Relaxed structures from a DFT study of the reaction Pb (adatom) + Ge (top layer) → Pb (top layer) + Ge (adatom) (incorporation of an adatom) on clean Ge(001)-2×1

They can include metastable forms and reference structures, such as a clean host or a free molecule. Learned potentials proposed many of the starting structures, and made any amorphous part.

A slab (Ge112H32Pb), relaxed in r2SCAN+rVV10 with the first 64 atoms held:
145
Lattice="16.001 0 0 0 16.001 0 0 0 25" pbc="T T F"
H 2 0.829 6
H 6 0.829 6
H 10.001 0.829 6
H 14.001 0.829 6
H 2 3.171 6
H 6 3.171 6
H 10.001 3.171 6
H 14.001 3.171 6
H 2 4.829 6
H 6 4.829 6
H 10.001 4.829 6
H 14.001 4.829 6
H 2 7.171 6
H 6 7.171 6
H 10.001 7.171 6
H 14.001 7.171 6
H 2 8.83 6
H 6 8.83 6
H 10.001 8.83 6
H 14.001 8.83 6
H 2 11.172 6
H 6 11.172 6
H 10.001 11.172 6
H 14.001 11.172 6
H 2 12.83 6
H 6 12.83 6
H 10.001 12.83 6
H 14.001 12.83 6
H 2 15.172 6
H 6 15.172 6
H 10.001 15.172 6
H 14.001 15.172 6
Ge 2 2 7
Ge 6 2 7
Ge 10.001 2 7
Ge 14.001 2 7
Ge 2 6 7
Ge 6 6 7
Ge 10.001 6 7
Ge 14.001 6 7
Ge 2 10.001 7
Ge 6 10.001 7
Ge 10.001 10.001 7
Ge 14.001 10.001 7
Ge 2 14.001 7
Ge 6 14.001 7
Ge 10.001 14.001 7
Ge 14.001 14.001 7
Ge 0 2 8.414
Ge 4 2 8.414
Ge 8.001 2 8.414
Ge 12.001 2 8.414
Ge 0 6 8.414
Ge 4 6 8.414
Ge 8.001 6 8.414
Ge 12.001 6 8.414
Ge 0 10.001 8.414
Ge 4 10.001 8.414
Ge 8.001 10.001 8.414
Ge 12.001 10.001 8.414
Ge 0 14.001 8.414
Ge 4 14.001 8.414
Ge 8.001 14.001 8.414
Ge 12.001 14.001 8.414
Ge 3.989 0.01 9.804
Ge 7.941 0 9.817
Ge 12.021 0.007 9.818
Ge 15.937 0.001 9.819
Ge 4.06 3.995 9.82
Ge 7.992 3.999 9.837
Ge 12.046 3.995 9.841
Ge 15.986 3.999 9.819
Ge 4.032 8.006 9.839
Ge 7.947 8.003 9.837
Ge 12.004 8.004 9.836
Ge 15.941 8 9.819
Ge 4.049 11.994 9.805
Ge 7.997 11.997 9.83
Ge 12.061 11.995 9.829
Ge 15.993 12.001 9.815
Ge 1.961 0 11.145
Ge 2.028 4.004 11.14
Ge 1.972 8.003 11.14
Ge 2.033 12.001 11.138
Ge 9.978 15.996 11.136
Ge 10.021 4.007 11.203
Ge 9.967 8.026 11.185
Ge 10.038 11.939 11.175
Ge 5.946 0.028 11.275
Ge 13.976 0 11.324
Ge 6.025 4.001 11.326
Ge 14.032 3.997 11.321
Ge 13.976 8 11.319
Ge 6.008 11.976 11.286
Ge 14.044 11.994 11.31
Ge 5.992 8.025 11.363
Ge 1.989 2.004 12.527
Ge 2 6.003 12.529
Ge 2.004 10.003 12.531
Ge 2.021 13.999 12.531
Ge 10.095 13.983 12.492
Ge 9.956 1.961 12.579
Ge 9.994 6.032 12.582
Ge 9.95 9.982 12.645
Ge 5.936 14.013 12.655
Ge 5.968 1.992 12.786
Ge 14.006 2 12.784
Ge 5.993 5.993 12.785
Ge 14.006 5.994 12.772
Ge 6.037 10.042 12.837
Ge 14.004 10.001 12.769
Ge 14.034 13.993 12.764
Ge 8.066 14.069 13.838
Ge 0.085 1.865 14.131
Ge 3.893 2.134 14.126
Ge 11.915 2.127 14.128
Ge 3.909 5.877 14.124
Ge 11.941 5.894 14.131
Ge 0.083 6.127 14.116
Ge 8.053 6.095 14.146
Ge 0.084 9.87 14.114
Ge 3.919 10.143 14.122
Ge 11.95 10.132 14.135
Ge 11.969 13.812 14.117
Ge 3.943 13.874 14.123
Ge 0.106 14.118 14.113
Ge 8.017 1.87 14.192
Ge 8.084 10.064 14.266
Ge 0.98 4 14.912
Ge 8.983 3.989 14.913
Ge 3.017 8.013 14.91
Ge 0.997 11.991 14.912
Ge 3.022 15.995 14.907
Ge 11.149 15.957 14.915
Ge 11.158 8.019 15.021
Ge 8.914 12.158 15.359
Ge 8.72 15.869 15.513
Ge 3.37 4.007 15.741
Ge 11.375 4.006 15.726
Ge 0.622 8 15.725
Ge 3.396 12.008 15.741
Ge 0.629 15.985 15.734
Ge 11.445 12.005 15.765
Pb 8.546 8.02 16.139
Ge 7.356 13.84 16.296

A slab (Ge112H32Pb), relaxed in r2SCAN+rVV10 with the first 64 atoms held:
145
Lattice="16.001 0 0 0 16.001 0 0 0 25" pbc="T T F"
H 2 0.829 6
H 6 0.829 6
H 10.001 0.829 6
H 14.001 0.829 6
H 2 3.171 6
H 6 3.171 6
H 10.001 3.171 6
H 14.001 3.171 6
H 2 4.829 6
H 6 4.829 6
H 10.001 4.829 6
H 14.001 4.829 6
H 2 7.171 6
H 6 7.171 6
H 10.001 7.171 6
H 14.001 7.171 6
H 2 8.83 6
H 6 8.83 6
H 10.001 8.83 6
H 14.001 8.83 6
H 2 11.172 6
H 6 11.172 6
H 10.001 11.172 6
H 14.001 11.172 6
H 2 12.83 6
H 6 12.83 6
H 10.001 12.83 6
H 14.001 12.83 6
H 2 15.172 6
H 6 15.172 6
H 10.001 15.172 6
H 14.001 15.172 6
Ge 2 2 7
Ge 6 2 7
Ge 10.001 2 7
Ge 14.001 2 7
Ge 2 6 7
Ge 6 6 7
Ge 10.001 6 7
Ge 14.001 6 7
Ge 2 10.001 7
Ge 6 10.001 7
Ge 10.001 10.001 7
Ge 14.001 10.001 7
Ge 2 14.001 7
Ge 6 14.001 7
Ge 10.001 14.001 7
Ge 14.001 14.001 7
Ge 0 2 8.414
Ge 4 2 8.414
Ge 8.001 2 8.414
Ge 12.001 2 8.414
Ge 0 6 8.414
Ge 4 6 8.414
Ge 8.001 6 8.414
Ge 12.001 6 8.414
Ge 0 10.001 8.414
Ge 4 10.001 8.414
Ge 8.001 10.001 8.414
Ge 12.001 10.001 8.414
Ge 0 14.001 8.414
Ge 4 14.001 8.414
Ge 8.001 14.001 8.414
Ge 12.001 14.001 8.414
Ge 4.062 -0.001 9.82
Ge 7.993 0.002 9.829
Ge 12.056 0.001 9.83
Ge 15.98 0.004 9.835
Ge 4.011 3.998 9.818
Ge 7.932 3.997 9.82
Ge 12.003 4.003 9.826
Ge 15.95 3.994 9.81
Ge -0.001 8.007 9.814
Ge 4.071 8.002 9.826
Ge 7.97 8.006 9.82
Ge 12.037 7.997 9.825
Ge 4.03 11.998 9.828
Ge 7.954 11.997 9.835
Ge 12.013 12.001 9.826
Ge 15.949 12.002 9.822
Ge 2.033 0.002 11.145
Ge 1.969 3.997 11.141
Ge 2.037 8.004 11.144
Ge 1.98 12.004 11.141
Ge 10.033 0.011 11.166
Ge 9.959 4.001 11.153
Ge 10.003 8.009 11.152
Ge 9.988 11.988 11.174
Ge 14.016 0.011 11.347
Ge 5.961 3.992 11.318
Ge 13.984 3.975 11.295
Ge 6.027 8.002 11.346
Ge 14.032 8.016 11.29
Ge 5.988 11.986 11.343
Ge 13.975 12.022 11.321
Ge 6.027 15.994 11.321
Ge 2.002 2.002 12.538
Ge 1.992 6 12.526
Ge 9.78 6.007 12.513
Ge 2.023 10.006 12.533
Ge 2.003 14.001 12.533
Ge 9.992 14.002 12.547
Ge 10.014 2.017 12.556
Ge 9.973 9.982 12.568
Ge 14.081 5.996 12.698
Ge 6.006 1.992 12.771
Ge 13.987 2.018 12.819
Ge 6 5.978 12.781
Ge 6.062 9.997 12.83
Ge 14.058 10.008 12.762
Ge 6.006 13.998 12.788
Ge 13.996 14.008 12.807
Ge 11.886 6.028 13.798
Ge 3.925 1.866 14.124
Ge 0.087 2.131 14.131
Ge 8.082 2.13 14.115
Ge 0.094 5.867 14.141
Ge 3.91 6.119 14.105
Ge 3.943 9.868 14.123
Ge 11.965 10.036 14.1
Ge 0.116 10.137 14.133
Ge 0.092 13.872 14.13
Ge 8.081 13.881 14.143
Ge 3.918 14.126 14.124
Ge 11.903 14.176 14.142
Ge 11.886 1.928 14.167
Ge 8.007 5.927 14.203
Ge 8.153 10.012 14.194
Ge 0.992 0.002 14.915
Ge 8.983 0.013 14.896
Ge 3.019 3.992 14.912
Ge 1 8.001 14.915
Ge 3.03 11.993 14.916
Ge 10.933 12.088 14.986
Ge 11.016 4.082 15.137
Ge 11.169 7.967 15.168
Ge 8.494 4.007 15.731
Ge 3.392 7.99 15.725
Ge 0.637 12.007 15.75
Ge 8.554 11.985 15.721
Ge 3.382 15.998 15.736
Ge 11.359 0.037 15.763
Ge 0.624 3.992 15.751
Pb 8.398 7.922 16.083
Ge 11.855 6.013 16.498

A slab (Ge112H32Pb), relaxed in r2SCAN+rVV10 with the first 64 atoms held:
145
Lattice="16.001 0 0 0 16.001 0 0 0 25" pbc="T T F"
H 2 0.829 6
H 6 0.829 6
H 10.001 0.829 6
H 14.001 0.829 6
H 2 3.171 6
H 6 3.171 6
H 10.001 3.171 6
H 14.001 3.171 6
H 2 4.829 6
H 6 4.829 6
H 10.001 4.829 6
H 14.001 4.829 6
H 2 7.171 6
H 6 7.171 6
H 10.001 7.171 6
H 14.001 7.171 6
H 2 8.83 6
H 6 8.83 6
H 10.001 8.83 6
H 14.001 8.83 6
H 2 11.172 6
H 6 11.172 6
H 10.001 11.172 6
H 14.001 11.172 6
H 2 12.83 6
H 6 12.83 6
H 10.001 12.83 6
H 14.001 12.83 6
H 2 15.172 6
H 6 15.172 6
H 10.001 15.172 6
H 14.001 15.172 6
Ge 2 2 7
Ge 6 2 7
Ge 10.001 2 7
Ge 14.001 2 7
Ge 2 6 7
Ge 6 6 7
Ge 10.001 6 7
Ge 14.001 6 7
Ge 2 10.001 7
Ge 6 10.001 7
Ge 10.001 10.001 7
Ge 14.001 10.001 7
Ge 2 14.001 7
Ge 6 14.001 7
Ge 10.001 14.001 7
Ge 14.001 14.001 7
Ge 0 2 8.414
Ge 4 2 8.414
Ge 8.001 2 8.414
Ge 12.001 2 8.414
Ge 0 6 8.414
Ge 4 6 8.414
Ge 8.001 6 8.414
Ge 12.001 6 8.414
Ge 0 10.001 8.414
Ge 4 10.001 8.414
Ge 8.001 10.001 8.414
Ge 12.001 10.001 8.414
Ge 0 14.001 8.414
Ge 4 14.001 8.414
Ge 8.001 14.001 8.414
Ge 12.001 14.001 8.414
Ge 4.007 0 9.829
Ge 12.018 0.001 9.829
Ge 15.943 0.001 9.83
Ge 4.051 3.999 9.822
Ge 7.991 4.002 9.826
Ge 12.044 3.998 9.821
Ge 15.989 3.996 9.819
Ge 4.026 7.999 9.825
Ge 7.934 8.002 9.827
Ge 12.012 8.003 9.821
Ge 15.953 8.002 9.822
Ge 4.061 12.004 9.816
Ge 7.99 11.996 9.835
Ge 12.053 11.999 9.83
Ge 15.988 12.005 9.814
Ge 7.935 15.999 9.817
Ge 9.966 -0.001 11.138
Ge 1.983 7.997 11.147
Ge 9.971 8.001 11.144
Ge 2.026 11.994 11.128
Ge 1.966 0.006 11.167
Ge 2.021 4.01 11.154
Ge 10.028 4.02 11.174
Ge 10.032 11.981 11.176
Ge 13.979 0.003 11.338
Ge 6.024 3.981 11.306
Ge 14.022 3.971 11.294
Ge 5.973 7.996 11.345
Ge 13.98 8.004 11.31
Ge 6.02 11.998 11.324
Ge 14.035 12.011 11.314
Ge 5.971 15.992 11.318
Ge 10.002 1.996 12.537
Ge 2.027 6.01 12.542
Ge 2.043 9.997 12.515
Ge 2.016 13.986 12.535
Ge 10 14.004 12.54
Ge 2.013 2.017 12.559
Ge 9.984 6.035 12.569
Ge 9.994 9.965 12.573
Ge 13.967 5.974 12.715
Ge 6.008 1.983 12.772
Ge 14.015 2.004 12.802
Ge 5.994 5.962 12.765
Ge 5.978 10.016 12.797
Ge 14.006 10.01 12.763
Ge 6.003 13.999 12.783
Ge 14.008 13.999 12.793
Ge 0.033 6.066 14.042
Ge 8.079 1.83 14.128
Ge 3.947 2.135 14.135
Ge 11.919 2.125 14.126
Ge 3.912 5.908 14.107
Ge 11.936 5.879 14.115
Ge 8.046 6.063 14.132
Ge 8.052 9.923 14.139
Ge 0.119 9.992 14.072
Ge 3.873 10.131 14.137
Ge 11.946 10.122 14.128
Ge 3.926 13.873 14.134
Ge 11.92 13.88 14.13
Ge 0.098 14.149 14.13
Ge 8.079 14.157 14.135
Ge 0.102 1.909 14.158
Ge 3.033 0.011 14.894
Ge 11.018 0.002 14.928
Ge 8.984 3.951 14.864
Ge 8.988 12.036 14.871
Ge 1.028 4.033 14.959
Ge 11.168 7.999 15.017
Ge 1.051 12.063 14.958
Ge 3.492 8.01 15.352
Ge 0.496 7.996 15.483
Ge 0.652 0.015 15.733
Ge 11.365 4.002 15.717
Ge 11.369 12.002 15.722
Ge 3.434 4.034 15.752
Ge 3.435 12.006 15.771
Ge 8.623 15.997 15.758
Pb 8.531 7.989 16.117
Ge 2.101 6.819 16.887

A slab (Ge112H32Pb), relaxed in r2SCAN+rVV10 with the first 64 atoms held:
145
Lattice="16.001 0 0 0 16.001 0 0 0 25" pbc="T T F"
H 2 0.829 6
H 6 0.829 6
H 10.001 0.829 6
H 14.001 0.829 6
H 2 3.171 6
H 6 3.171 6
H 10.001 3.171 6
H 14.001 3.171 6
H 2 4.829 6
H 6 4.829 6
H 10.001 4.829 6
H 14.001 4.829 6
H 2 7.171 6
H 6 7.171 6
H 10.001 7.171 6
H 14.001 7.171 6
H 2 8.83 6
H 6 8.83 6
H 10.001 8.83 6
H 14.001 8.83 6
H 2 11.172 6
H 6 11.172 6
H 10.001 11.172 6
H 14.001 11.172 6
H 2 12.83 6
H 6 12.83 6
H 10.001 12.83 6
H 14.001 12.83 6
H 2 15.172 6
H 6 15.172 6
H 10.001 15.172 6
H 14.001 15.172 6
Ge 2 2 7
Ge 6 2 7
Ge 10.001 2 7
Ge 14.001 2 7
Ge 2 6 7
Ge 6 6 7
Ge 10.001 6 7
Ge 14.001 6 7
Ge 2 10.001 7
Ge 6 10.001 7
Ge 10.001 10.001 7
Ge 14.001 10.001 7
Ge 2 14.001 7
Ge 6 14.001 7
Ge 10.001 14.001 7
Ge 14.001 14.001 7
Ge 0 2 8.414
Ge 4 2 8.414
Ge 8.001 2 8.414
Ge 12.001 2 8.414
Ge 0 6 8.414
Ge 4 6 8.414
Ge 8.001 6 8.414
Ge 12.001 6 8.414
Ge 0 10.001 8.414
Ge 4 10.001 8.414
Ge 8.001 10.001 8.414
Ge 12.001 10.001 8.414
Ge 0 14.001 8.414
Ge 4 14.001 8.414
Ge 8.001 14.001 8.414
Ge 12.001 14.001 8.414
Ge 4.013 -0.001 9.824
Ge 7.931 0.001 9.818
Ge 12.017 0.004 9.814
Ge 15.937 -0.001 9.822
Ge 4.056 3.994 9.814
Ge 7.995 4.004 9.837
Ge 12.049 4.002 9.835
Ge 15.984 3.998 9.823
Ge 4.022 7.999 9.821
Ge 7.949 8.004 9.832
Ge 12.012 8.001 9.827
Ge 15.951 7.997 9.811
Ge 4.066 12.003 9.821
Ge 7.987 11.998 9.829
Ge 12.043 11.999 9.832
Ge 15.992 12.005 9.821
Ge 1.965 0 11.142
Ge 9.974 0.005 11.117
Ge 2.03 4 11.14
Ge 1.975 7.998 11.138
Ge 2.036 12.002 11.142
Ge 10.032 4.034 11.196
Ge 9.98 8.028 11.17
Ge 10.017 11.987 11.179
Ge 6.017 3.979 11.31
Ge 14.026 3.991 11.324
Ge 5.975 7.988 11.327
Ge 13.987 7.979 11.3
Ge 6.028 12 11.331
Ge 14.027 12.004 11.311
Ge 5.967 15.993 11.329
Ge 13.966 15.999 11.324
Ge 1.991 2.001 12.529
Ge 9.978 1.99 12.538
Ge 1.997 6 12.529
Ge 2.012 9.998 12.525
Ge 1.999 14.002 12.535
Ge 9.957 14.017 12.51
Ge 9.98 6.059 12.599
Ge 9.971 10.001 12.599
Ge 14.055 9.986 12.727
Ge 5.993 1.989 12.787
Ge 13.994 1.992 12.79
Ge 5.986 5.965 12.758
Ge 14.008 5.989 12.776
Ge 6.001 9.993 12.778
Ge 6.013 14.002 12.799
Ge 14.001 13.996 12.784
Ge 8.062 1.822 14.146
Ge 0.08 1.865 14.127
Ge 3.904 2.122 14.121
Ge 11.901 2.125 14.124
Ge 3.915 5.858 14.114
Ge 11.946 5.888 14.144
Ge 0.086 6.124 14.118
Ge 8.023 6.057 14.143
Ge 0.101 9.861 14.114
Ge 11.999 10.033 14.066
Ge 3.922 10.124 14.117
Ge 3.919 13.869 14.127
Ge 11.874 13.97 14.081
Ge 0.082 14.125 14.13
Ge 8.123 14.163 14.122
Ge 8.061 9.948 14.153
Ge 8.969 3.95 14.847
Ge 0.982 3.994 14.909
Ge 3.025 7.991 14.903
Ge 0.99 11.994 14.904
Ge 3.004 15.993 14.909
Ge 10.951 0.043 14.964
Ge 11.127 7.986 15.041
Ge 8.515 12.066 15.311
Ge 11.485 11.973 15.484
Ge 3.372 3.995 15.733
Ge 11.34 3.997 15.71
Ge 0.629 7.992 15.731
Ge 3.381 11.992 15.734
Ge 0.614 15.997 15.742
Ge 8.569 15.986 15.789
Pb 8.513 8.005 16.145
Ge 9.837 10.956 16.952
